Relaxed point defects in Cu2SiSe2Te (Cc)

Each is one defect in a periodic cell, named by the atoms that it adds and removes. Nearby atoms may have rearranged, and its site needn't be the most stable one. Unless it was free, the lattice is the bulk crystal's, which may come from another functional.

Te in place of one Cu atom (Cu15Se16Si8Te9, charge +3), loosely relaxed in r2SCAN+rVV10:
48
Lattice="-5.5562 5.9679 6.5641 -5.5562 -5.9679 6.5641 8.047 5.9679 6.4754" pbc="T T T"
Te -0.623 1.821 2.686
Cu -1.091 -0.892 3.185
Se 1.472 2.942 4.134
Se -2.342 0.707 4.493
Cu -5.33 3.081 6.475
Cu 1.496 3.152 6.512
Cu -5.542 -4.885 6.597
Si -5.251 -0.959 6.61
Si -1.896 4.835 6.641
Si 4.844 4.876 6.653
Cu -2.207 0.979 6.874
Se 3.714 2.998 7.31
Se 0.278 5.025 7.299
Se -3.148 -1.105 7.427
Te 0.262 1.111 7.44
Se -3.137 3.071 7.382
Cu 3.801 2.876 9.704
Cu 0.137 4.969 9.672
Cu -3.252 -0.999 9.825
Cu -3.058 2.913 9.75
Si 3.705 7.126 9.917
Si -6.377 1.092 9.985
Si 0.412 1.158 10.013
Si -2.886 7.029 9.975
Te 2.549 4.944 10.526
Te -7.552 -1.094 10.633
Te -0.824 -1.021 10.646
Se -4.197 1.028 10.612
Se 2.628 1.026 10.625
Se -7.551 2.966 10.583
Se -0.829 3.004 10.56
Se -0.722 6.981 10.593
Se 2.613 8.995 10.575
Te -4.218 4.939 10.722
Cu -0.89 3.196 12.909
Cu -4.327 1.049 12.992
Cu -7.452 3.101 12.955
Cu -0.919 6.964 12.959
Si -4.118 4.894 13.327
Se 1.423 3.205 13.412
Se 1.5 10.92 13.796
Te -8.61 1.063 13.931
Te -1.898 1.098 13.891
Se -5.274 3.022 13.91
Se -1.929 5.05 13.909
Te 1.494 7.052 13.869
Cu -5.154 2.921 16.283
Cu -1.939 5.025 16.322

Te in place of one Cu atom (Cu15Se16Si8Te9, charge +1), loosely relaxed in r2SCAN+rVV10:
48
Lattice="-5.5562 5.9679 6.5641 -5.5562 -5.9679 6.5641 8.047 5.9679 6.4754" pbc="T T T"
Cu -0.775 2.888 3.349
Cu -1.062 -1.005 3.362
Se -2.046 1.017 4.071
Se 1.466 2.945 4.098
Cu -2.264 0.979 6.44
Cu 1.397 3.01 6.478
Cu -5.309 3.084 6.526
Si 4.806 4.844 6.625
Si -5.294 -1.055 6.731
Si -1.878 4.867 6.79
Te 0.122 1.01 7.321
Se 3.658 3.016 7.282
Se 0.318 4.95 7.336
Se -3.131 -1.028 7.352
Se -3.083 3.014 7.368
Cu 3.944 3.046 9.635
Cu -3.253 -0.996 9.74
Cu -3.014 2.882 9.744
Cu 0.161 4.987 9.718
Cu 0.409 8.849 9.738
Se 2.732 0.992 9.859
Si 3.823 7.086 9.92
Si -6.349 1.108 10.033
Si 0.412 1.107 9.953
Si -2.866 7.073 10.071
Te -0.825 -1.053 10.61
Se -4.168 1.002 10.628
Se -0.774 2.974 10.555
Te 2.579 4.936 10.619
Se 2.639 8.913 10.609
Se -7.531 2.942 10.731
Te -4.174 4.934 10.691
Se -0.694 6.97 10.69
Te -7.582 -1.021 10.769
Te 1.975 1.031 12.407
Cu -0.761 3.102 12.919
Cu -4.332 0.987 13.01
Cu -7.504 3.021 13.135
Cu -0.908 6.969 13.063
Si -4.134 4.857 13.262
Se -1.918 4.953 13.802
Te -1.916 1.059 13.895
Se -5.255 2.985 13.922
Te 1.504 7.035 13.921
Se 1.397 3.239 14.026
Se 1.431 10.805 13.978
Te -8.65 0.999 14.112
Cu -1.865 4.797 16.18

Te in place of one Cu atom (Cu15Se16Si8Te9, charge +2, atomic moments summing to 0.7 μB), loosely relaxed in r2SCAN+rVV10:
48
Lattice="-5.5562 5.9679 6.5641 -5.5562 -5.9679 6.5641 8.047 5.9679 6.4754" pbc="T T T"
Te -0.671 1.908 2.703
Cu -1.084 -0.883 3.165
Se 1.458 2.948 4.132
Se -2.339 0.681 4.502
Cu -5.335 3.085 6.463
Cu 1.493 3.132 6.515
Cu -5.545 -4.905 6.583
Si -5.246 -0.956 6.623
Si -1.886 4.85 6.659
Si 4.845 4.876 6.65
Cu -2.21 0.987 6.887
Se 3.717 3.002 7.304
Se 0.287 5.012 7.315
Se -3.143 -1.103 7.442
Te 0.269 1.079 7.418
Se -3.139 3.084 7.376
Cu -3.057 2.896 9.743
Cu 3.795 2.884 9.703
Cu 0.134 4.977 9.692
Cu 0.403 8.89 9.723
Cu -3.255 -0.987 9.838
Si 3.718 7.119 9.924
Si -6.39 1.1 9.998
Si 0.421 1.152 9.99
Si -2.902 7.031 9.971
Se -0.826 2.984 10.54
Te 2.548 4.953 10.541
Te -0.821 -1.017 10.644
Se -4.208 1.031 10.63
Se 2.618 1.021 10.609
Se -7.554 2.976 10.586
Se -0.74 6.988 10.599
Se 2.622 8.99 10.566
Te -7.564 -1.082 10.656
Te -4.207 4.931 10.711
Cu -0.887 3.175 12.889
Cu -4.328 1.049 13.018
Cu -7.459 3.094 12.962
Cu -0.914 6.957 12.97
Si -4.088 4.881 13.301
Se 1.449 3.2 13.362
Se 1.497 10.924 13.787
Te -8.626 1.054 13.93
Te -1.893 1.098 13.9
Se -5.27 3.038 13.909
Se -1.909 5.03 13.908
Te 1.495 7.057 13.881
Cu -1.936 5.026 16.317

Cu in place of one Se atom (Cu17Se15Si8Te8, charge +1), loosely relaxed in r2SCAN+rVV10:
48
Lattice="-5.5562 5.9679 6.5641 -5.5562 -5.9679 6.5641 8.047 5.9679 6.4754" pbc="T T T"
Cu -1.213 -1.016 3.205
Cu -0.858 2.844 3.25
Se -2.187 0.981 4.094
Se 1.396 2.949 4.066
Cu -3.24 -0.927 5.53
Cu -2.126 1.151 6.457
Cu -5.405 3.069 6.53
Cu 1.503 3.057 6.469
Si 4.815 4.833 6.63
Si -1.875 4.873 6.719
Se 3.744 2.924 7.282
Se 0.349 4.983 7.283
Se 7.001 4.963 7.261
Se -6.293 -2.851 7.449
Si -4.592 -1.15 7.409
Te 0.236 1.017 7.358
Se -3.136 3.079 7.391
Cu -3.449 -1.031 9.478
Cu 3.637 2.954 9.659
Cu 0.084 4.941 9.651
Cu 0.343 8.863 9.739
Cu -3.028 2.89 9.785
Si 3.638 7.077 9.868
Si -6.406 1.088 9.966
Si 0.363 1.099 9.958
Si -2.995 7.055 9.969
Te -0.953 -1.037 10.566
Se -4.201 0.973 10.583
Se 2.542 1.008 10.585
Se -7.697 2.928 10.623
Se -0.781 2.956 10.615
Se -0.805 6.943 10.572
Se 2.573 8.959 10.59
Te -7.645 -1.053 10.713
Te -4.293 4.934 10.655
Te 2.517 4.97 10.683
Cu 2.39 1.021 13.005
Cu -4.299 1.055 12.999
Cu -7.471 3.027 12.981
Cu -0.488 3.141 13.002
Cu -0.806 6.892 12.979
Si -4.051 4.847 13.232
Te -1.858 1.109 13.837
Se -5.293 3.041 13.896
Se -1.85 4.937 13.864
Te 1.669 6.874 13.891
Te -8.747 1.025 13.961
Cu -2.03 4.99 16.266

Cu in place of one Se atom (Cu17Se15Si8Te8, charge -1), loosely relaxed in r2SCAN+rVV10:
48
Lattice="-5.5562 5.9679 6.5641 -5.5562 -5.9679 6.5641 8.047 5.9679 6.4754" pbc="T T T"
Cu -0.825 2.856 3.22
Cu -1.312 -1.091 3.266
Se -2.213 0.996 4.022
Se 1.364 2.901 4.204
Cu -3.325 -0.887 5.383
Cu -2.147 1.105 6.417
Cu -5.447 3.027 6.528
Cu 1.526 3.019 6.596
Cu -2.237 -2.629 6.655
Si 4.813 4.828 6.653
Si -1.891 4.902 6.657
Se 0.315 4.991 7.211
Se 3.794 2.897 7.309
Se -3.133 3.089 7.336
Se 6.996 4.94 7.297
Se -6.178 -2.828 7.431
Te 0.195 1.007 7.393
Si -4.171 -1.344 7.486
Cu -3.463 -1.044 9.603
Cu 0.043 4.977 9.554
Cu -3.034 2.879 9.747
Cu 3.776 2.965 9.713
Cu 0.321 8.881 9.748
Si 3.614 7.082 9.788
Si -6.355 1.076 9.855
Si 0.353 1.096 9.985
Si -3.039 7.064 10.012
Te 2.456 4.999 10.479
Te -7.64 -1.052 10.647
Te -0.971 -1.032 10.621
Se 2.546 1.027 10.579
Se -0.776 2.987 10.585
Se -0.833 6.937 10.565
Se 2.568 8.964 10.564
Se -4.216 1.002 10.65
Se -7.607 2.807 10.715
Te -4.314 4.918 10.663
Cu 2.363 1 13.019
Cu -0.378 3.169 12.975
Cu -0.722 6.87 12.998
Cu -4.346 1.13 13.052
Si -4.09 4.838 13.251
Te -1.847 1.167 13.774
Se -1.858 4.923 13.842
Te 1.806 6.739 13.814
Se -5.412 3.088 13.906
Te -8.759 1.048 13.975
Cu -2.027 5.004 16.25

Cu in place of one Se atom (Cu17Se15Si8Te8, charge -3), loosely relaxed in r2SCAN+rVV10:
48
Lattice="-5.5562 5.9679 6.5641 -5.5562 -5.9679 6.5641 8.047 5.9679 6.4754" pbc="T T T"
Cu -1.201 -1.085 3.125
Se -2.156 0.985 3.907
Se 1.344 2.949 4.168
Cu -3.344 -0.641 5.393
Cu -5.516 -4.895 6.592
Cu -5.297 2.949 6.553
Cu 1.46 3.04 6.562
Si 4.897 4.841 6.617
Si -2.147 4.726 6.892
Cu -2.201 -2.214 7.032
Se 0.194 4.933 7.236
Te 0.136 0.981 7.345
Se -3.036 2.546 7.308
Se 3.768 2.954 7.275
Si -4.25 -1.235 7.435
Cu -2.411 0.221 7.468
Cu -3.338 -1.027 9.547
Cu 0.047 5.017 9.589
Cu -6.417 -3.028 9.723
Cu -3.051 2.814 9.697
Cu 3.79 2.962 9.693
Si 3.711 7.063 9.722
Si -6.452 1.076 9.881
Si 0.408 1.121 9.936
Si -3.038 7.171 9.853
Te 2.497 5.022 10.447
Te -4.238 4.954 10.538
Se -0.852 6.997 10.542
Se 2.611 8.912 10.535
Te -0.92 -1.026 10.589
Se 2.58 1.026 10.572
Se -0.765 2.982 10.559
Te -7.679 -1.036 10.732
Se -4.295 0.99 10.663
Se -7.591 2.884 10.688
Cu -0.464 3.182 12.969
Cu -0.78 6.932 12.969
Cu -4.443 1.037 13.058
Si -4.068 4.876 13.164
Te -1.884 1.139 13.702
Se 1.575 10.906 13.741
Se -5.366 3.117 13.839
Se 1.799 3.192 13.834
Se -1.879 4.968 13.814
Te 1.66 6.78 13.836
Te -8.594 1.363 13.856
Cu -5.175 2.913 16.248
Cu -2.011 4.984 16.243

Cu in place of one Se atom (Cu17Se15Si8Te8, charge -2, atomic moments summing to 0.7 μB), relaxed in r2SCAN+rVV10:
48
Lattice="-5.5562 5.9679 6.5641 -5.5562 -5.9679 6.5641 8.047 5.9679 6.4754" pbc="T T T"
Cu -1.271 -0.991 3.238
Se -2.182 1.087 4.01
Se 1.39 2.993 4.098
Cu -3.137 -0.759 5.355
Cu -2.102 -2.802 6.411
Cu 1.4 3.007 6.499
Cu -5.432 3.028 6.55
Si 4.829 4.875 6.645
Si -1.974 4.758 6.732
Se -3.133 2.849 7.332
Se 3.68 2.997 7.268
Se 0.256 4.949 7.272
Se 7.023 4.982 7.266
Se -6.119 -2.705 7.357
Si -3.759 -1.562 7.407
Te 0.09 0.966 7.364
Cu -2.569 0.45 7.463
Cu -3.349 -0.891 9.533
Cu 0.124 4.996 9.646
Cu -6.371 -3.055 9.682
Cu -3.033 2.873 9.733
Cu 3.677 2.99 9.665
Si -6.43 1.097 9.787
Si 3.68 7.096 9.784
Si 0.384 1.124 9.945
Si -3.02 7.115 9.954
Te -0.936 -1.013 10.603
Se 2.556 1.042 10.574
Se -7.644 2.871 10.587
Se -0.758 2.992 10.588
Te -4.295 4.949 10.621
Te 2.528 5.048 10.622
Se -0.833 6.974 10.589
Se 2.578 8.955 10.562
Te -7.651 -1.043 10.673
Se -4.302 1.041 10.651
Cu -0.379 3.186 12.992
Cu -0.812 6.973 13.042
Cu -4.36 1.034 13.054
Cu 2.387 1.084 13.056
Si -4.098 4.844 13.225
Te -1.86 1.19 13.757
Se -1.884 4.964 13.828
Te 1.618 6.795 13.793
Te -8.722 1.026 13.92
Se -5.368 3.049 13.866
Cu -2.029 5.002 16.247
Cu -5.217 2.918 16.279

Cu in place of one Se atom (Cu17Se15Si8Te8, charge -4, atomic moments summing to 0.6 μB), loosely relaxed in r2SCAN+rVV10:
48
Lattice="-5.5562 5.9679 6.5641 -5.5562 -5.9679 6.5641 8.047 5.9679 6.4754" pbc="T T T"
Cu -1.206 -1.089 3.181
Se -2.192 0.986 3.901
Se 1.317 2.97 4.133
Cu -3.316 -0.645 5.418
Cu 1.494 3.087 6.521
Cu -5.509 -4.905 6.607
Cu -5.26 2.913 6.569
Si 5.022 4.856 6.599
Si -2.181 4.721 6.918
Cu -2.139 -2.17 7.124
Te 0.22 1.014 7.312
Se -3.004 2.506 7.304
Se 3.78 3.016 7.271
Se 0.174 4.928 7.251
Si -4.233 -1.237 7.443
Cu -2.338 0.208 7.492
Cu -3.341 -0.993 9.531
Cu 0.048 5.013 9.614
Cu -6.458 -3.029 9.687
Cu -3.072 2.823 9.683
Cu 3.782 2.955 9.687
Si 3.674 7.055 9.712
Si -6.49 1.076 9.845
Si -3.048 7.196 9.839
Si 0.39 1.105 9.91
Te -0.959 -1.022 10.538
Se -0.787 2.964 10.545
Te 2.491 5.009 10.483
Se -0.865 7.009 10.543
Se -4.331 0.996 10.636
Se 2.56 1.018 10.576
Te -4.234 4.969 10.55
Se 2.604 8.914 10.552
Te -7.685 -1.035 10.743
Se -7.61 2.869 10.701
Cu -4.459 1.005 13.032
Cu -0.525 3.097 12.968
Cu -0.832 6.972 12.971
Si -4.018 4.88 13.169
Te -1.929 1.096 13.714
Se -5.312 3.113 13.821
Se 1.715 3.145 13.801
Se -1.847 4.958 13.821
Te 1.597 6.784 13.809
Se 1.7 10.88 13.83
Te -8.583 1.427 13.851
Cu -5.179 2.926 16.237
Cu -2.01 4.984 16.245

Cu in place of one Te atom (Cu17Se16Si8Te7, charge +1), relaxed in r2SCAN+rVV10:
48
Lattice="-5.5562 5.9679 6.5641 -5.5562 -5.9679 6.5641 8.047 5.9679 6.4754" pbc="T T T"
Cu -1.095 -1.097 3.293
Cu -0.827 2.824 3.254
Se -2.055 0.943 4.091
Se 1.348 2.971 4.18
Cu -2.139 0.97 6.485
Cu -5.297 2.986 6.522
Cu 1.413 3.174 6.571
Si -5.305 -1.171 6.743
Si 4.917 4.834 6.684
Si -2.169 5.092 6.718
Se -3.069 3.033 7.316
Se 3.697 2.992 7.304
Se 0.113 5.028 7.298
Se -3.136 -1.053 7.412
Te 0.269 1.027 7.387
Cu -3.018 2.899 9.701
Cu 3.762 2.857 9.686
Cu 0.089 5.01 9.7
Cu -3.29 -1.03 9.815
Si -3.054 7.182 9.803
Cu 0.399 8.779 9.757
Si -6.413 1.031 10.007
Si 0.394 1.088 9.989
Si 3.801 7.048 9.953
Se -4.213 1.021 10.598
Se 2.619 0.955 10.55
Se -0.781 2.953 10.612
Te 2.54 4.896 10.62
Te -4.202 4.966 10.64
Se -0.881 6.978 10.6
Se 2.63 8.901 10.594
Te -7.639 -1.107 10.657
Te -0.82 -1.075 10.66
Se -7.635 2.85 10.703
Cu 2.402 0.898 12.92
Cu -4.334 0.949 12.988
Cu -0.6 3.013 13.011
Cu -7.444 3.161 13.018
Cu -0.974 6.914 12.994
Si -4.094 4.823 13.226
Te -1.908 1.002 13.917
Se -5.252 2.948 13.918
Se 1.645 2.885 13.899
Se -1.886 4.892 13.851
Te 1.472 6.941 13.876
Se 1.569 10.847 13.91
Cu -8.737 1.015 14.079
Cu -1.971 4.924 16.237

Cu in place of one Te atom (Cu17Se16Si8Te7, charge -1), relaxed in r2SCAN+rVV10:
48
Lattice="-5.5562 5.9679 6.5641 -5.5562 -5.9679 6.5641 8.047 5.9679 6.4754" pbc="T T T"
Cu -0.796 2.802 3.217
Cu -1.095 -1.123 3.306
Se -2.051 0.936 4.074
Se 1.342 3.014 4.231
Cu -2.151 0.964 6.472
Cu -5.296 2.971 6.531
Cu 1.384 3.167 6.61
Si -5.311 -1.176 6.748
Si 4.908 4.819 6.697
Si -2.187 5.062 6.669
Se -3.06 3.001 7.327
Se 0.083 5.01 7.339
Se -3.136 -1.052 7.393
Te 0.265 1.017 7.391
Se 3.683 3.014 7.355
Cu -3.029 2.944 9.721
Cu 3.763 2.879 9.73
Cu 0.074 5.027 9.735
Si -3.051 7.332 9.709
Cu 0.41 8.79 9.738
Cu -3.282 -1.014 9.808
Si 3.805 7.049 9.95
Si -6.409 1.019 10.021
Si 0.405 1.084 9.982
Se 2.626 0.938 10.543
Te -7.615 -1.143 10.616
Se -4.206 1.042 10.608
Se -0.767 2.939 10.614
Te 2.52 4.916 10.634
Te -4.193 5.033 10.61
Se -0.905 7.015 10.601
Se 2.648 8.901 10.594
Te -0.814 -1.077 10.668
Se -7.635 2.829 10.749
Cu 2.433 0.848 12.909
Cu -4.356 0.92 13.007
Cu -0.601 3.004 13.014
Cu -0.988 6.957 12.993
Cu -7.471 3.077 13.094
Si -4.076 4.836 13.182
Se -1.88 4.894 13.821
Te -1.916 1.007 13.909
Se 1.667 2.866 13.86
Se -5.232 2.973 13.893
Te 1.45 6.944 13.895
Se 1.56 10.832 13.913
Cu -8.709 0.959 14.058
Cu -1.965 4.922 16.207

Cu in place of one Te atom (Cu17Se16Si8Te7, charge -3), loosely relaxed in r2SCAN+rVV10:
48
Lattice="-5.5562 5.9679 6.5641 -5.5562 -5.9679 6.5641 8.047 5.9679 6.4754" pbc="T T T"
Cu -1.084 -1.055 3.099
Cu -0.85 2.873 3.265
Se -2.086 0.943 3.986
Se 1.33 2.992 4.176
Cu -1.743 -2.525 6.287
Cu -2.192 0.808 6.36
Cu 1.228 3.041 6.538
Cu -5.12 3.102 6.552
Si -5.357 -1.055 6.721
Si -2.083 5.041 6.823
Si 5.109 4.451 6.994
Se 3.436 2.836 7.324
Se -2.876 2.881 7.324
Se 0.185 4.989 7.335
Se -3.195 -1.075 7.424
Te 0.19 0.911 7.361
Se -5.674 5.239 7.48
Cu -3.593 6.41 7.716
Cu -3.049 2.927 9.721
Cu 3.712 2.91 9.664
Cu 0.061 5.028 9.731
Si -3.071 7.242 9.703
Cu 0.331 8.83 9.761
Cu -3.237 -1 9.866
Si 3.763 7.083 9.857
Si 0.314 1.035 9.954
Si -6.428 1.07 9.989
Se 2.549 0.977 10.45
Se -4.24 1.039 10.612
Se -7.638 2.94 10.597
Se -0.789 2.936 10.607
Te 2.517 4.944 10.623
Se -0.924 6.995 10.635
Se 2.602 8.893 10.62
Te -7.631 -1.053 10.696
Te -4.198 5.004 10.717
Te -0.824 -1.065 10.769
Cu 2.282 1.206 12.747
Cu -4.312 0.954 13.023
Cu -0.652 2.883 12.999
Cu -0.971 6.903 13.049
Si -4.013 4.791 13.251
Te -1.873 0.846 13.895
Se -5.25 2.964 13.919
Se 1.573 3.063 13.904
Se -1.828 4.818 13.882
Te 1.49 7.121 13.865
Cu -1.984 4.909 16.274

Cu in place of one Te atom (Cu17Se16Si8Te7, charge -2, atomic moments summing to 0.5 μB), relaxed in r2SCAN+rVV10:
48
Lattice="-5.5562 5.9679 6.5641 -5.5562 -5.9679 6.5641 8.047 5.9679 6.4754" pbc="T T T"
Cu -0.795 2.832 3.23
Cu -1.046 -1.091 3.25
Se -2.041 0.942 4.051
Se 1.371 3 4.192
Cu -2.149 0.959 6.45
Cu -5.307 2.97 6.545
Cu 1.398 3.152 6.569
Si 4.927 4.838 6.683
Si -5.297 -1.148 6.752
Si -2.214 5.055 6.75
Se -3.07 2.954 7.337
Se 3.701 3.028 7.341
Se 0.093 4.981 7.345
Se -3.121 -1.036 7.364
Te 0.269 0.999 7.368
Cu -3.046 2.941 9.729
Cu 3.813 2.884 9.724
Cu 0.086 5.028 9.739
Si -3.048 7.277 9.655
Cu -3.289 -0.999 9.78
Cu 0.406 8.777 9.78
Si -6.423 1.043 10.034
Si 0.409 1.089 9.953
Si 3.808 7.051 9.951
Se 2.631 0.959 10.522
Se -4.219 1.037 10.627
Se -0.767 2.935 10.607
Te 2.533 4.906 10.631
Se -0.914 7 10.612
Se 2.653 8.905 10.599
Te -7.606 -1.12 10.664
Te -0.818 -1.071 10.659
Se -7.582 2.893 10.722
Te -4.181 5.028 10.654
Cu 2.449 0.935 12.886
Cu -4.37 0.926 13.038
Cu -0.603 3.014 13.012
Cu -1 6.944 13.001
Cu -7.591 2.936 13.142
Si -4.111 4.749 13.216
Se -1.886 4.879 13.836
Te -1.916 1.015 13.912
Se -5.325 2.928 13.948
Se 1.651 2.913 13.868
Te 1.444 6.949 13.908
Se 1.592 10.883 13.861
Cu -8.715 0.971 14.027
Cu -1.944 4.926 16.223

Cu in place of one Si atom (Cu17Se16Si7Te8, charge -3), loosely relaxed in r2SCAN+rVV10:
48
Lattice="-5.5562 5.9679 6.5641 -5.5562 -5.9679 6.5641 8.047 5.9679 6.4754" pbc="T T T"
Cu -1.123 -1.006 3.207
Cu -0.926 2.824 3.157
Se -2.109 0.981 4.087
Se 1.331 2.972 4.054
Cu 1.455 3.109 6.439
Cu -2.132 0.955 6.501
Cu -5.362 3.017 6.516
Cu -5.258 -1.124 6.747
Si 4.918 4.848 6.681
Si -1.982 4.866 6.686
Se -3.101 2.981 7.33
Se 3.695 3.018 7.284
Se 0.214 4.967 7.298
Se -3.018 -1.002 7.401
Te 0.297 1.053 7.374
Cu -3.257 -0.986 9.731
Cu -3.021 2.872 9.731
Cu 3.781 2.968 9.685
Cu 0.188 5.015 9.699
Cu 0.41 8.87 9.761
Si -6.46 1.176 9.886
Si 3.744 6.988 9.911
Si 0.424 1.132 9.963
Si -3.018 7.12 9.967
Se -4.269 1.018 10.579
Se 2.616 1.032 10.568
Se -0.767 2.977 10.576
Se -0.829 6.989 10.59
Se 2.655 8.908 10.575
Te -7.625 -1.027 10.66
Te -0.839 -1.024 10.661
Se -7.603 2.971 10.72
Te -4.23 4.935 10.663
Te 2.54 4.945 10.664
Cu -4.331 0.947 12.961
Cu 2.434 1.027 12.989
Cu -0.646 3.032 13.002
Cu -0.874 6.982 13.018
Cu -7.418 3.124 13.126
Si -4.035 4.845 13.267
Se -1.844 4.951 13.833
Se 1.546 10.91 13.847
Te -1.917 1.029 13.864
Te -8.722 1.091 13.937
Se -5.163 2.978 13.915
Se 1.52 2.982 13.867
Te 1.515 6.939 13.886
Cu -2.011 4.979 16.249

Cu in place of one Si atom (Cu17Se16Si7Te8, charge -2, atomic moments summing to 0.8 μB), loosely relaxed in r2SCAN+rVV10:
48
Lattice="-5.5562 5.9679 6.5641 -5.5562 -5.9679 6.5641 8.047 5.9679 6.4754" pbc="T T T"
Cu -1.114 -1.012 3.191
Cu -0.911 2.83 3.173
Se 1.346 2.99 4.026
Se -2.09 0.976 4.078
Cu 1.466 3.135 6.413
Cu -2.114 0.964 6.489
Cu -5.352 3.021 6.521
Si 4.907 4.842 6.673
Si -1.967 4.865 6.702
Cu -5.294 -1.168 6.759
Se -3.094 2.982 7.34
Se 3.691 3.01 7.283
Se 0.233 4.973 7.32
Se -3.047 -0.976 7.361
Te 0.309 1.072 7.356
Cu -3.243 -0.966 9.705
Cu -3.01 2.878 9.74
Cu 3.777 2.952 9.678
Cu 0.193 5.001 9.724
Cu 0.414 8.865 9.747
Si -6.452 1.171 9.904
Si 3.753 6.996 9.934
Si 0.423 1.136 9.956
Si -3.006 7.115 9.964
Te -0.831 -1.023 10.639
Se -4.255 1.018 10.585
Se 2.613 1.021 10.568
Se -0.766 2.976 10.606
Se -0.817 6.989 10.594
Se 2.651 8.91 10.585
Te -7.626 -1.027 10.673
Se -7.608 2.973 10.707
Te -4.227 4.94 10.658
Te 2.562 4.929 10.674
Cu -4.334 0.959 12.967
Cu 2.436 1.028 12.982
Cu -0.696 3.009 13.027
Cu -0.873 6.979 13.018
Cu -7.442 3.155 13.107
Si -4.041 4.849 13.26
Se -1.851 4.955 13.841
Se 1.535 10.91 13.833
Te -1.937 0.997 13.896
Te -8.719 1.09 13.938
Se -5.192 2.989 13.904
Se 1.486 2.959 13.872
Te 1.517 6.944 13.891
Cu -2.009 4.973 16.25

Si in place of one Se atom (Cu16Se15Si9Te8, charge -2), loosely relaxed in r2SCAN+rVV10:
48
Lattice="-5.5562 5.9679 6.5641 -5.5562 -5.9679 6.5641 8.047 5.9679 6.4754" pbc="T T T"
Cu -0.988 -0.997 3.094
Cu -0.925 2.936 3.242
Se -2.048 0.944 3.991
Se 1.275 2.964 4.224
Cu -1.7 -2.239 6.25
Cu -2.128 0.398 6.362
Cu -5.227 2.947 6.527
Cu -5.47 -4.847 6.551
Cu 1.465 3.135 6.607
Si 5.021 4.854 6.671
Si -5.279 -1.217 6.808
Si -2.208 4.805 6.955
Se -2.982 2.567 7.232
Se 3.763 3.047 7.317
Te 0.288 1.022 7.352
Se 0.13 4.94 7.371
Si -3.141 -1.185 7.621
Cu -3.025 2.819 9.596
Cu 3.757 2.9 9.721
Cu 0.086 5.008 9.761
Cu -3.314 -1.018 9.859
Si 0.394 1.098 9.947
Si 3.787 7.017 9.922
Si -3.034 7.269 9.858
Si -6.443 1.075 9.995
Se -7.561 2.991 10.548
Te -4.115 4.983 10.531
Se 2.579 1.003 10.581
Se -0.815 2.93 10.584
Te 2.507 4.916 10.635
Se -0.853 7.062 10.553
Se 2.649 8.892 10.564
Te -0.839 -1.043 10.668
Se -4.265 1.037 10.66
Te -7.692 -1.004 10.783
Cu -4.446 0.915 13.047
Cu -0.805 3.013 12.983
Cu -0.917 7.009 12.951
Si -3.972 4.9 13.17
Se -5.149 3.073 13.824
Se -1.827 4.993 13.842
Se 1.704 10.923 13.752
Te -1.955 0.957 13.902
Te -8.584 1.608 13.856
Se 1.395 2.999 13.882
Te 1.482 6.936 13.879
Cu -5.134 2.925 16.231
Cu -2.008 4.977 16.249

Si in place of one Se atom (Cu16Se15Si9Te8, charge -1, atomic moments summing to 0.7 μB), loosely relaxed in r2SCAN+rVV10:
48
Lattice="-5.5562 5.9679 6.5641 -5.5562 -5.9679 6.5641 8.047 5.9679 6.4754" pbc="T T T"
Cu -0.999 -0.993 3.08
Cu -0.924 2.917 3.245
Se -2.04 0.932 4.025
Se 1.297 2.98 4.163
Cu -1.718 -2.292 6.313
Cu -2.121 0.445 6.409
Cu -5.47 -4.852 6.54
Cu -5.236 2.967 6.525
Cu 1.458 3.146 6.551
Si 4.994 4.847 6.671
Si -5.347 -1.215 6.86
Si -2.178 4.802 6.94
Se -2.994 2.599 7.245
Te 0.306 1.022 7.319
Se 3.741 3.038 7.309
Se 0.158 4.948 7.362
Si -3.175 -1.163 7.586
Cu -3.022 2.835 9.609
Cu 3.755 2.906 9.708
Cu 0.122 4.992 9.758
Cu -3.318 -0.986 9.861
Si 0.405 1.115 9.927
Si 3.795 7.014 9.945
Si -3.003 7.236 9.859
Si -6.464 1.087 10.014
Te -4.133 4.981 10.527
Se -0.823 7.053 10.547
Te -0.829 -1.035 10.64
Se 2.583 1.006 10.575
Se -4.261 1.051 10.639
Se -0.812 2.935 10.582
Se -7.575 3.018 10.578
Se 2.651 8.891 10.571
Te 2.528 4.909 10.682
Te -7.692 -1.021 10.79
Cu -0.926 7.007 12.943
Cu -4.405 0.913 13.024
Cu -0.826 3.018 12.98
Si -3.961 4.892 13.16
Se 1.673 10.929 13.743
Se -5.135 3.059 13.809
Se -1.824 4.995 13.848
Te -1.94 0.956 13.913
Te -8.58 1.518 13.865
Se 1.369 2.97 13.889
Te 1.458 6.964 13.898
Cu -5.123 2.926 16.22
Cu -2.01 4.972 16.255

Si in place of one Cu atom (Cu15Se16Si9Te8, charge +3), loosely relaxed in r2SCAN+rVV10:
48
Lattice="-5.5562 5.9679 6.5641 -5.5562 -5.9679 6.5641 8.047 5.9679 6.4754" pbc="T T T"
Cu -1.096 -1.032 3.2
Si -0.844 2.9 3.201
Se 1.359 2.981 4.02
Se -2.032 1.018 4.05
Cu 1.431 3.107 6.439
Cu -2.1 1.023 6.484
Cu -5.312 3.092 6.517
Si -5.254 -1.019 6.737
Si 4.851 4.826 6.651
Si -1.892 4.801 6.784
Se -3.065 -0.994 7.305
Se 3.659 2.991 7.284
Se 0.289 4.986 7.322
Te 0.295 1.041 7.378
Se -3.094 2.98 7.378
Cu -3.252 -0.965 9.697
Cu 3.762 2.875 9.664
Cu 0.144 4.982 9.721
Cu 0.383 8.853 9.722
Cu -2.951 2.887 9.77
Si -6.326 1.19 9.917
Si -2.99 6.955 9.908
Si 3.71 7.141 9.892
Si 0.399 1.119 9.97
Te -0.842 -1.044 10.635
Se -4.178 1.013 10.602
Se 2.591 1.02 10.61
Se -7.617 2.922 10.643
Te 2.583 4.921 10.622
Se -0.832 6.987 10.581
Se 2.606 8.977 10.606
Te -7.662 -0.982 10.674
Se -0.737 2.975 10.659
Te -4.247 4.889 10.684
Cu 2.472 0.924 12.996
Cu -4.357 1.019 12.984
Cu -7.457 3.07 13.023
Cu -0.963 6.963 12.966
Cu -0.7 3.043 13.051
Si -4.061 4.833 13.279
Te 1.47 7.036 13.838
Se 1.48 10.894 13.849
Te -8.696 1.029 13.905
Te -1.944 1.02 13.893
Se -5.254 3.005 13.909
Se 1.567 2.969 13.896
Se -1.867 4.962 13.856
Cu -2.042 5.002 16.236
